Relaxed structures: LiAgGa2S4

In LiAgGa2S4, every Ga atom was replaced by Sc or In. Each began in the structure of LiAgGa2S4, and the atoms and the lattice relaxed within its symmetry.

LiAgGa2S4 (I-4), relaxed in AM05 (VASP):
{"group": "I-4", "cell": {"a": 5.631, "c": 10.375}, "sites": [["Ag", "2d", 0, 0.5, 0.75], ["Ga", "2b", 0, 0, 0.5], ["Ga", "2c", 0, 0.5, 0.25], ["Li", "2a", 0, 0, 0], ["S", "8g", 0.2216, 0.2551, 0.378]]}

LiAgGa2S4 (I-4), relaxed in r2SCAN+D3(BJ)-ATM (our DFT code):
{"group": "I-4", "cell": {"a": 5.645, "c": 10.284}, "sites": [["Ag", "2d", 0, 0.5, 0.75], ["Ga", "2b", 0, 0, 0.5], ["Ga", "2c", 0, 0.5, 0.25], ["Li", "2a", 0, 0, 0], ["S", "8g", 0.22, 0.2583, 0.3797]]}

LiAgSc2S4 (I-4), relaxed in PBEsol (our DFT code):
{"group": "I-4", "cell": {"a": 5.641, "c": 11.413}, "sites": [["Ag", "2d", 0, 0.5, 0.75], ["Li", "2a", 0, 0, 0], ["S", "8g", 0.2433, 0.2564, 0.3781], ["Sc", "2b", 0, 0, 0.5], ["Sc", "2c", 0, 0.5, 0.25]]}

LiAgSc2S4 (I-4), relaxed in AM05 (VASP):
{"group": "I-4", "cell": {"a": 5.683, "c": 11.43}, "sites": [["Ag", "2d", 0, 0.5, 0.75], ["Li", "2a", 0, 0, 0], ["S", "8g", 0.2411, 0.2548, 0.3774], ["Sc", "2b", 0, 0, 0.5], ["Sc", "2c", 0, 0.5, 0.25]]}

LiAgSc2S4 (I-4), relaxed in r2SCAN+D3(BJ)-ATM (our DFT code):
{"group": "I-4", "cell": {"a": 5.688, "c": 11.438}, "sites": [["Ag", "2d", 0, 0.5, 0.75], ["Li", "2a", 0, 0, 0], ["S", "8g", 0.2412, 0.2586, 0.3791], ["Sc", "2b", 0, 0, 0.5], ["Sc", "2c", 0, 0.5, 0.25]]}

LiAgIn2S4 (I-4), relaxed in r2SCAN (our DFT code):
{"group": "I-4", "cell": {"a": 5.807, "c": 11.262}, "sites": [["Ag", "2d", 0, 0.5, 0.75], ["In", "2b", 0, 0, 0.5], ["In", "2c", 0, 0.5, 0.25], ["Li", "2a", 0, 0, 0], ["S", "8g", 0.2416, 0.746, 0.1209]]}

LiAgIn2S4 (I-4), relaxed in AM05 (VASP):
{"group": "I-4", "cell": {"a": 5.779, "c": 11.247}, "sites": [["Ag", "2d", 0, 0.5, 0.75], ["In", "2b", 0, 0, 0.5], ["In", "2c", 0, 0.5, 0.25], ["Li", "2a", 0, 0, 0], ["S", "8g", 0.2449, 0.7481, 0.1224]]}

LiAgIn2S4 (I-4), relaxed in r2SCAN+D3(BJ)-ATM (our DFT code):
{"group": "I-4", "cell": {"a": 5.775, "c": 11.219}, "sites": [["Ag", "2d", 0, 0.5, 0.75], ["In", "2b", 0, 0, 0.5], ["In", "2c", 0, 0.5, 0.25], ["Li", "2a", 0, 0, 0], ["S", "8g", 0.2408, 0.7475, 0.1205]]}

LiAgIn2S4 (I-4), held on the lattice of LiAgGa2S4, relaxed in r2SCAN (our DFT code):
{"group": "I-4", "cell": {"a": 5.672, "c": 10.329}, "sites": [["Ag", "2d", 0, 0.5, 0.75], ["In", "2b", 0, 0, 0.5], ["In", "2c", 0, 0.5, 0.25], ["Li", "2a", 0, 0, 0], ["S", "8g", 0.2359, 0.7572, 0.1173]]}

LiAgIn2S4 (I-4), held on the lattice of LiAgGa2S4, relaxed in PBEsol (our DFT code):
{"group": "I-4", "cell": {"a": 5.606, "c": 10.349}, "sites": [["Ag", "2d", 0, 0.5, 0.75], ["In", "2b", 0, 0, 0.5], ["In", "2c", 0, 0.5, 0.25], ["Li", "2a", 0, 0, 0], ["S", "8g", 0.2368, 0.7613, 0.1178]]}

LiAgIn2S4 (I-4), held on the lattice of LiAgGa2S4, relaxed in AM05 (VASP):
{"group": "I-4", "cell": {"a": 5.631, "c": 10.375}, "sites": [["Ag", "2d", 0, 0.5, 0.75], ["In", "2b", 0, 0, 0.5], ["In", "2c", 0, 0.5, 0.25], ["Li", "2a", 0, 0, 0], ["S", "8g", 0.2383, 0.7591, 0.1185]]}

LiAgIn2S4 (I-4), held on the lattice of LiAgGa2S4, relaxed in r2SCAN+D3(BJ)-ATM (our DFT code):
{"group": "I-4", "cell": {"a": 5.645, "c": 10.283}, "sites": [["Ag", "2d", 0, 0.5, 0.75], ["In", "2b", 0, 0, 0.5], ["In", "2c", 0, 0.5, 0.25], ["Li", "2a", 0, 0, 0], ["S", "8g", 0.2353, 0.7584, 0.117]]}
